Relaxed structures: Cmc21 Gd3GaO6(110) on P3121 GeO2(10-10)

2 cells of Gd3GaO6(110) on 3 of GeO2(10-10), with [001] along [0001]; the film is strained by +3.7% and +3.5% in the plane and −2.6% along its normal. The learned potential PET-MAD placed the film on the substrate, for up to three pairs of terminations. DFT then relaxed up to 6 Å on each side of the interface, with the rest of the substrate held and the rest of the film rigid, and the same atoms of each slab alone.

The interface (12 Ga, 36 Gd, 45 Ge and 162 O atoms), relaxed in r2SCAN+rVV10:
255
Lattice="0 5.6507 0 -14.7825 0 0 0 0 53.76" pbc="T T F"
O -10.791 3.279 6.847
O -5.864 3.279 6.847
O -0.936 3.279 6.847
O -11.342 0.476 6.881
O -6.414 0.476 6.881
O -1.487 0.476 6.881
Ge -10.639 1.817 7.784
Ge -5.712 1.817 7.784
Ge -0.784 1.817 7.784
Ge -11.414 4.616 7.77
Ge -6.486 4.616 7.77
Ge -1.559 4.616 7.77
O -13.918 1.375 8.133
O -8.991 1.375 8.133
O -4.063 1.375 8.133
O -13.062 4.321 8.261
O -8.134 4.321 8.261
O -3.207 4.321 8.261
Ge -13.868 5.577 9.148
Ge -8.94 5.577 9.148
Ge -4.013 5.577 9.148
O -11.322 2.227 9.323
O -6.394 2.227 9.323
O -1.467 2.227 9.323
O -10.561 4.967 9.303
O -5.634 4.967 9.303
O -0.706 4.967 9.303
O -13.166 0.401 10.653
O -8.238 0.401 10.653
O -3.311 0.401 10.653
Ge -12.128 1.804 10.805
Ge -7.2 1.804 10.805
Ge -2.273 1.804 10.805
O -13.075 3.222 11.152
O -8.148 3.222 11.152
O -3.22 3.222 11.152
O -11.023 1.395 12.107
O -6.095 1.395 12.107
O -1.168 1.395 12.107
O -10.414 4.255 12.458
O -5.486 4.255 12.458
O -0.559 4.255 12.458
Ge -13.682 3.767 12.693
Ge -8.755 3.767 12.693
Ge -3.827 3.767 12.693
Ge -11.219 0 13.149
Ge -6.291 0 13.149
Ge -1.364 0 13.149
O -12.877 5.162 13.384
O -7.95 5.162 13.384
O -3.022 5.162 13.384
O -13.487 2.372 13.735
O -8.559 2.372 13.735
O -3.632 2.372 13.735
O -10.592 0.488 14.703
O -5.665 0.488 14.703
O -0.737 0.488 14.703
Ge -14.519 1.884 15.055
Ge -9.591 1.884 15.055
Ge -4.664 1.884 15.055
O -10.592 3.279 15.406
O -5.665 3.279 15.406
O -0.737 3.279 15.406
O -13.487 1.395 16.374
O -8.559 1.395 16.374
O -3.632 1.395 16.374
O -12.877 4.255 16.726
O -7.95 4.255 16.726
O -3.022 4.255 16.726
Ge -11.219 3.767 16.96
Ge -6.291 3.767 16.96
Ge -1.364 3.767 16.96
Ge -13.682 0 17.417
Ge -8.755 0 17.417
Ge -3.827 0 17.417
O -10.414 5.162 17.651
O -5.486 5.162 17.651
O -0.559 5.162 17.651
O -11.023 2.372 18.003
O -6.095 2.372 18.003
O -1.168 2.372 18.003
O -13.056 0.488 18.97
O -8.129 0.488 18.97
O -3.201 0.488 18.97
Ge -12.055 1.884 19.322
Ge -7.128 1.884 19.322
Ge -2.2 1.884 19.322
O -13.056 3.279 19.674
O -8.129 3.279 19.674
O -3.201 3.279 19.674
O -11.023 1.395 20.642
O -6.095 1.395 20.642
O -1.168 1.395 20.642
O -10.414 4.255 20.993
O -5.486 4.255 20.993
O -0.559 4.255 20.993
Ge -13.682 3.767 21.227
Ge -8.755 3.767 21.227
Ge -3.827 3.767 21.227
Ge -6.279 -0.001 21.681
Ge -1.367 0.004 21.67
Ge -11.209 5.641 21.667
O -12.871 5.167 21.904
O -7.944 5.178 21.866
O -3.02 5.177 21.884
O -8.602 2.416 22.335
O -3.615 2.399 22.285
O -13.563 2.455 22.383
O -10.46 0.364 23.181
O -0.699 0.432 23.229
O -5.641 0.539 23.203
Ge -9.625 1.843 23.615
Ge -4.737 1.994 23.565
Ge -14.479 1.783 23.7
O -5.779 3.369 23.774
O -10.892 2.982 24.013
O -0.739 2.95 24.481
O -13.203 1.119 24.747
O -8.136 4.203 24.831
O -8.746 1.289 25.034
O -3.78 1.688 24.992
O -2.982 4.649 24.977
Ge -6.44 3.884 25.325
Ge -1.501 4.026 25.629
Ge -11.412 3.294 25.655
Ge -9.156 5.341 25.679
O -13.118 3.802 25.809
O -10.878 4.974 25.822
Ge -3.933 0.184 25.876
O -5.612 5.363 25.852
O -0.457 5.447 26.036
Ge -13.441 5.528 25.965
O -6.356 2.739 26.558
O -10.809 2.096 26.759
O -1.79 3.321 27.172
O -3.084 0.537 27.418
O -8.751 5.305 27.35
O -13.27 0.688 27.543
Gd -0.739 1.457 27.83
Gd -7.615 1.542 27.867
Ga -11.782 1.708 28.324
O -5.818 0.579 28.424
Ga -4.27 1.428 28.716
O -11.878 3.431 28.859
O -4.35 3.203 28.991
Gd -2.412 4.295 29.309
Gd -9.725 4.487 29.338
O -0.33 2.973 29.419
O -7.845 3.099 29.442
O -0.684 0.19 29.57
O -11.405 0.558 29.704
O -8.155 0.26 29.844
Gd -13.49 4.571 29.883
Gd -6.114 4.572 29.889
O -3.692 0.377 30.143
O -10.023 3.236 31.219
O -2.517 3.166 31.237
Gd -0.467 1.793 31.349
Gd -7.84 1.815 31.369
O -13.306 3.099 31.632
O -13.501 0.282 31.712
O -5.894 3.072 31.681
O -6.115 0.281 31.761
Gd -11.622 1.615 31.912
Gd -4.233 1.58 32.007
O -9.583 0.46 32.546
O -2.09 0.438 32.597
Ga -9.7 4.26 32.746
Ga -2.303 4.254 32.743
O -8.182 3.29 33.302
O -0.79 3.29 33.302
Gd -13.546 4.438 33.42
Gd -6.155 4.438 33.42
O -11.036 3.519 33.81
O -3.645 3.519 33.81
O -11.88 0.675 34.221
O -4.489 0.675 34.221
Gd -9.335 1.65 34.612
Gd -1.944 1.65 34.612
O -14.733 0.481 34.738
O -7.342 0.481 34.738
Ga -13.205 1.441 35.315
Ga -5.814 1.441 35.315
O -13.352 3.314 35.467
O -5.96 3.314 35.467
Gd -11.268 4.457 36.034
Gd -3.877 4.457 36.034
O -9.341 3.153 36.26
O -1.95 3.153 36.26
O -9.658 0.312 36.395
O -2.267 0.312 36.395
Gd -7.679 4.692 36.692
Gd -0.288 4.692 36.692
O -12.951 0.401 36.864
O -5.56 0.401 36.864
O -11.614 3.248 37.949
O -4.222 3.248 37.949
Gd -9.479 1.88 38.127
Gd -2.088 1.88 38.127
O -7.493 3.135 38.422
O -0.102 3.135 38.422
O -7.816 0.323 38.561
O -0.424 0.323 38.561
Gd -13.274 1.581 38.782
Gd -5.883 1.581 38.782
O -11.139 0.473 39.346
O -3.748 0.473 39.346
Ga -11.347 4.269 39.5
Ga -3.956 4.269 39.5
O -9.823 3.29 40.085
O -2.432 3.29 40.085
Gd -7.796 4.438 40.203
Gd -0.405 4.438 40.203
O -12.677 3.519 40.593
O -5.286 3.519 40.593
O -13.521 0.675 41.005
O -6.13 0.675 41.005
Gd -10.976 1.65 41.396
Gd -3.585 1.65 41.396
O -8.983 0.481 41.521
O -1.592 0.481 41.521
Ga -7.455 1.441 42.098
Ga -0.064 1.441 42.098
O -7.622 3.297 42.219
O -0.231 3.297 42.219
Gd -12.886 4.421 42.827
Gd -5.494 4.421 42.827
O -10.978 3.156 42.986
O -3.587 3.156 42.986
O -11.256 0.301 43.185
O -3.865 0.301 43.185
Gd -9.317 4.682 43.406
Gd -1.926 4.682 43.406
O -14.597 0.345 43.577
O -7.206 0.345 43.577
O -13.155 3.095 44.648
O -5.764 3.095 44.648
Gd -11.152 1.821 44.92
Gd -3.761 1.821 44.92
O -9.112 3.005 44.972
O -1.721 3.005 44.972
Gd -14.69 1.617 45.407
Gd -7.299 1.617 45.407
O -9.331 0.259 45.503
O -1.94 0.259 45.503
O -12.894 0.343 45.949
O -5.503 0.343 45.949
Ga -12.982 4.177 46.273
Ga -5.591 4.177 46.273
O -11.329 3.417 46.696
O -3.938 3.417 46.696
Gd -9.28 4.176 46.714
Gd -1.889 4.176 46.714
O -14.579 3.501 46.982
O -7.188 3.501 46.982

The strained slab of Cmc21 Gd3GaO6(110) alone (12 Ga, 36 Gd and 72 O atoms), relaxed in r2SCAN+rVV10:
120
Lattice="0 5.6507 0 -14.7825 0 0 0 0 33.6" pbc="T T F"
O -9.951 0.651 7.154
O -2.559 0.651 7.154
O -13.172 0.551 7.419
O -5.781 0.551 7.419
Gd -7.835 1.353 7.384
Gd -0.444 1.353 7.384
Ga -11.539 1.322 7.88
Ga -4.148 1.322 7.88
O -11.647 3.133 8.219
O -4.256 3.133 8.219
O -7.811 3.069 8.661
O -0.42 3.069 8.661
Gd -9.827 4.42 8.747
Gd -2.436 4.42 8.747
O -8 0.178 9.145
O -0.609 0.178 9.145
Gd -13.37 4.63 9.241
Gd -5.979 4.63 9.241
O -11.359 0.27 9.512
O -3.968 0.27 9.512
O -9.931 3.192 10.631
O -2.539 3.192 10.631
Gd -7.831 1.836 10.755
Gd -0.44 1.836 10.755
O -13.289 3.101 11.003
O -5.898 3.101 11.003
O -13.544 0.304 11.172
O -6.153 0.304 11.172
Gd -11.633 1.579 11.364
Gd -4.241 1.579 11.364
O -9.502 0.457 11.953
O -2.111 0.457 11.953
Ga -9.68 4.264 12.139
Ga -2.289 4.264 12.139
O -8.165 3.29 12.69
O -0.774 3.29 12.69
Gd -13.53 4.438 12.808
Gd -6.138 4.438 12.808
O -11.02 3.519 13.198
O -3.628 3.519 13.198
O -11.863 0.675 13.609
O -4.472 0.675 13.609
Gd -9.319 1.65 14.001
Gd -1.927 1.65 14.001
O -14.717 0.481 14.126
O -7.325 0.481 14.126
Ga -13.188 1.441 14.703
Ga -5.797 1.441 14.703
O -13.335 3.314 14.855
O -5.944 3.314 14.855
Gd -11.252 4.457 15.422
Gd -3.86 4.457 15.422
O -9.324 3.153 15.648
O -1.933 3.153 15.648
O -9.641 0.312 15.784
O -2.25 0.312 15.784
Gd -7.662 4.692 16.08
Gd -0.271 4.692 16.08
O -12.935 0.401 16.253
O -5.544 0.401 16.253
O -11.597 3.248 17.337
O -4.206 3.248 17.337
Gd -9.463 1.88 17.515
Gd -2.071 1.88 17.515
O -7.476 3.135 17.811
O -0.085 3.135 17.811
O -7.799 0.323 17.95
O -0.408 0.323 17.95
Gd -13.257 1.581 18.171
Gd -5.866 1.581 18.171
O -11.123 0.473 18.734
O -3.731 0.473 18.734
Ga -11.331 4.269 18.888
Ga -3.939 4.269 18.888
O -9.806 3.29 19.473
O -2.415 3.29 19.473
Gd -7.78 4.438 19.592
Gd -0.388 4.438 19.592
O -12.661 3.519 19.982
O -5.269 3.519 19.982
O -13.505 0.675 20.393
O -6.113 0.675 20.393
Gd -10.96 1.65 20.784
Gd -3.568 1.65 20.784
O -8.967 0.481 20.91
O -1.575 0.481 20.91
Ga -7.438 1.441 21.486
Ga -0.047 1.441 21.486
O -7.605 3.297 21.608
O -0.214 3.297 21.608
Gd -12.869 4.421 22.215
Gd -5.478 4.421 22.215
O -10.961 3.156 22.375
O -3.57 3.156 22.375
O -11.239 0.301 22.573
O -3.848 0.301 22.573
Gd -9.301 4.682 22.795
Gd -1.909 4.682 22.795
O -14.58 0.345 22.966
O -7.189 0.345 22.966
O -13.138 3.095 24.036
O -5.747 3.095 24.036
Gd -11.136 1.821 24.309
Gd -3.744 1.821 24.309
O -9.096 3.005 24.36
O -1.704 3.005 24.36
Gd -14.673 1.617 24.796
Gd -7.282 1.617 24.796
O -9.315 0.259 24.891
O -1.923 0.259 24.891
O -12.877 0.343 25.337
O -5.486 0.343 25.337
Ga -12.966 4.177 25.661
Ga -5.574 4.177 25.661
O -11.313 3.417 26.084
O -3.921 3.417 26.084
Gd -9.263 4.176 26.102
Gd -1.872 4.176 26.102
O -14.563 3.501 26.37
O -7.171 3.501 26.37

The interface (12 Ga, 36 Gd, 45 Ge and 162 O atoms), relaxed in r2SCAN+rVV10:
255
Lattice="0 5.6507 0 -14.7825 0 0 0 0 56" pbc="T T F"
O -13.5 1.756 7.525
O -8.572 1.756 7.525
O -3.645 1.756 7.525
O -12.903 4.441 7.929
O -7.976 4.441 7.929
O -3.048 4.441 7.929
Ge -13.662 0.377 8.406
Ge -8.735 0.377 8.406
Ge -3.807 0.377 8.406
Ge -11.422 4.082 8.666
Ge -6.495 4.082 8.666
Ge -1.567 4.082 8.666
O -10.382 5.41 8.779
O -5.455 5.41 8.779
O -0.527 5.41 8.779
O -10.991 2.586 9.358
O -6.064 2.586 9.358
O -1.136 2.586 9.358
O -12.956 0.457 10.082
O -8.028 0.457 10.082
O -3.101 0.457 10.082
Ge -12.072 1.862 10.576
Ge -7.145 1.862 10.576
Ge -2.217 1.862 10.576
O -13.056 3.269 10.941
O -8.128 3.269 10.941
O -3.201 3.269 10.941
O -11.03 1.383 11.886
O -6.102 1.383 11.886
O -1.175 1.383 11.886
O -10.408 4.265 12.243
O -5.481 4.265 12.243
O -0.553 4.265 12.243
Ge -13.684 3.767 12.492
Ge -8.756 3.767 12.492
Ge -3.828 3.767 12.492
Ge -11.219 0 12.942
Ge -6.291 0 12.942
Ge -1.364 0 12.942
O -12.877 5.162 13.176
O -7.95 5.162 13.176
O -3.022 5.162 13.176
O -13.487 2.372 13.528
O -8.559 2.372 13.528
O -3.632 2.372 13.528
O -10.592 0.488 14.495
O -5.665 0.488 14.495
O -0.737 0.488 14.495
Ge -14.519 1.884 14.847
Ge -9.591 1.884 14.847
Ge -4.664 1.884 14.847
O -10.592 3.279 15.199
O -5.665 3.279 15.199
O -0.737 3.279 15.199
O -13.487 1.395 16.166
O -8.559 1.395 16.166
O -3.632 1.395 16.166
O -12.877 4.255 16.518
O -7.95 4.255 16.518
O -3.022 4.255 16.518
Ge -11.219 3.767 16.752
Ge -6.291 3.767 16.752
Ge -1.364 3.767 16.752
Ge -13.682 0 17.209
Ge -8.755 0 17.209
Ge -3.827 0 17.209
O -10.414 5.162 17.443
O -5.486 5.162 17.443
O -0.559 5.162 17.443
O -11.023 2.372 17.795
O -6.095 2.372 17.795
O -1.168 2.372 17.795
O -13.056 0.488 18.763
O -8.129 0.488 18.763
O -3.201 0.488 18.763
Ge -12.055 1.884 19.114
Ge -7.128 1.884 19.114
Ge -2.2 1.884 19.114
O -13.056 3.279 19.466
O -8.129 3.279 19.466
O -3.201 3.279 19.466
O -11.023 1.395 20.434
O -6.095 1.395 20.434
O -1.168 1.395 20.434
O -10.414 4.255 20.785
O -5.486 4.255 20.785
O -0.559 4.255 20.785
Ge -13.682 3.767 21.02
Ge -8.755 3.767 21.02
Ge -3.827 3.767 21.02
Ge -11.219 0 21.476
Ge -6.291 0 21.476
Ge -1.364 0 21.476
O -12.877 5.162 21.711
O -7.95 5.162 21.711
O -3.022 5.162 21.711
O -13.487 2.372 22.062
O -8.559 2.372 22.062
O -3.632 2.372 22.062
O -0.687 0.437 23.015
O -10.617 0.494 23.037
O -5.619 0.471 23.011
Ge -9.556 1.843 23.359
Ge -4.612 1.847 23.441
Ge -14.52 1.862 23.365
O -0.812 3.171 23.756
O -10.447 3.284 23.76
O -5.71 3.14 23.935
O -8.434 1.3 24.567
O -13.469 1.371 24.667
O -3.565 1.36 24.745
O -12.781 4.219 24.808
O -3.05 4.21 25.033
Ge -1.425 3.692 25.305
Ge -11.158 3.777 25.258
O -7.92 4.255 25.418
Ge -6.218 3.789 25.469
Ge -13.647 5.532 25.568
Ge -8.757 0.09 25.767
O -0.498 5.079 25.878
Ge -3.715 5.645 25.868
O -10.408 5.191 25.974
O -5.441 5.252 25.968
O -10.923 2.435 26.381
O -1.137 2.456 26.531
O -6.2 2.547 26.733
O -12.914 0.312 27.093
O -8.599 1.005 27.258
O -3.003 0.188 27.373
Ge -12.162 1.845 27.457
O -13.29 3.174 27.456
Ge -7.504 2.332 27.872
Ge -0.17 2.867 27.942
O -8.316 3.666 28.62
O -0.838 4.099 28.921
O -11.641 1.402 29.099
O -0.018 1.457 29.064
O -7.219 1.311 29.31
Gd -9.472 0.343 29.414
Gd -2.232 0.386 29.406
O -4.183 1.376 29.824
Ga -13.284 0.607 29.978
Ga -5.716 0.546 30.247
O -13.031 4.536 30.408
O -5.76 4.399 30.461
Gd -7.667 3.228 30.948
Gd -0.36 3.318 31.015
O -9.677 4.568 30.996
O -9.508 1.717 31.094
O -2.36 4.584 31.093
O -1.909 1.77 31.264
Gd -4.014 3.023 31.434
O -13.364 1.709 31.469
Gd -11.43 3.133 31.458
O -6.182 1.649 31.731
O -7.531 4.539 32.808
O -0.066 4.589 32.831
Gd -9.599 0.248 32.914
Gd -2.255 0.251 32.927
O -11.554 4.634 33.189
O -4.204 4.627 33.248
O -11.287 1.811 33.333
O -3.901 1.78 33.365
Gd -13.204 0.52 33.527
Gd -5.816 0.475 33.612
O -7.978 1.651 34.139
O -0.489 1.668 34.11
Ga -7.763 3.488 34.331
Ga -0.368 3.506 34.338
O -9.277 4.464 34.885
O -1.886 4.464 34.885
Gd -11.303 3.317 35.003
Gd -3.912 3.317 35.003
O -13.813 4.235 35.393
O -6.422 4.235 35.393
O -12.97 1.428 35.804
O -5.579 1.428 35.804
Gd -8.123 0.453 36.196
Gd -0.732 0.453 36.196
O -10.116 1.622 36.321
O -2.725 1.622 36.321
Ga -11.645 0.662 36.898
Ga -4.254 0.662 36.898
O -11.498 4.44 37.05
O -4.107 4.44 37.05
Gd -13.582 3.297 37.617
Gd -6.19 3.297 37.617
O -8.118 4.601 37.843
O -0.726 4.601 37.843
O -7.8 1.792 37.979
O -0.409 1.792 37.979
Gd -9.78 3.062 38.275
Gd -2.388 3.062 38.275
O -11.898 1.703 38.448
O -4.507 1.703 38.448
O -13.236 4.507 39.532
O -5.845 4.507 39.532
Gd -7.979 0.224 39.71
Gd -0.588 0.224 39.71
O -9.966 4.619 40.006
O -2.575 4.619 40.006
O -9.643 1.781 40.145
O -2.252 1.781 40.145
Gd -11.576 0.522 40.366
Gd -4.185 0.522 40.366
O -13.71 1.631 40.929
O -6.319 1.631 40.929
Ga -13.502 3.485 41.083
Ga -6.111 3.485 41.083
O -7.636 4.464 41.669
O -0.245 4.464 41.669
Gd -9.662 3.317 41.787
Gd -2.271 3.317 41.787
O -12.172 4.235 42.177
O -4.781 4.235 42.177
O -11.329 1.428 42.588
O -3.937 1.428 42.588
Gd -13.873 0.453 42.979
Gd -6.482 0.453 42.979
O -8.475 1.622 43.105
O -1.084 1.622 43.105
Ga -10.004 0.662 43.681
Ga -2.612 0.662 43.681
O -9.837 4.457 43.803
O -2.446 4.457 43.803
Gd -11.964 3.333 44.41
Gd -4.573 3.333 44.41
O -13.872 4.599 44.57
O -6.481 4.599 44.57
O -13.594 1.803 44.768
O -6.203 1.803 44.768
Gd -8.141 3.072 44.99
Gd -0.75 3.072 44.99
O -10.253 1.759 45.161
O -2.861 1.759 45.161
O -11.695 4.659 46.231
O -4.303 4.659 46.231
Gd -13.697 0.283 46.504
Gd -6.306 0.283 46.504
O -8.346 4.749 46.555
O -0.955 4.749 46.555
Gd -10.16 0.487 46.991
Gd -2.768 0.487 46.991
O -8.127 1.845 47.087
O -0.736 1.845 47.087
O -11.956 1.76 47.532
O -4.564 1.76 47.532
Ga -11.867 3.578 47.856
Ga -4.476 3.578 47.856
Gd -8.178 3.579 48.297
Gd -0.787 3.579 48.297
O -13.52 4.337 48.279
O -6.129 4.337 48.279
O -10.27 4.254 48.565
O -2.879 4.254 48.565
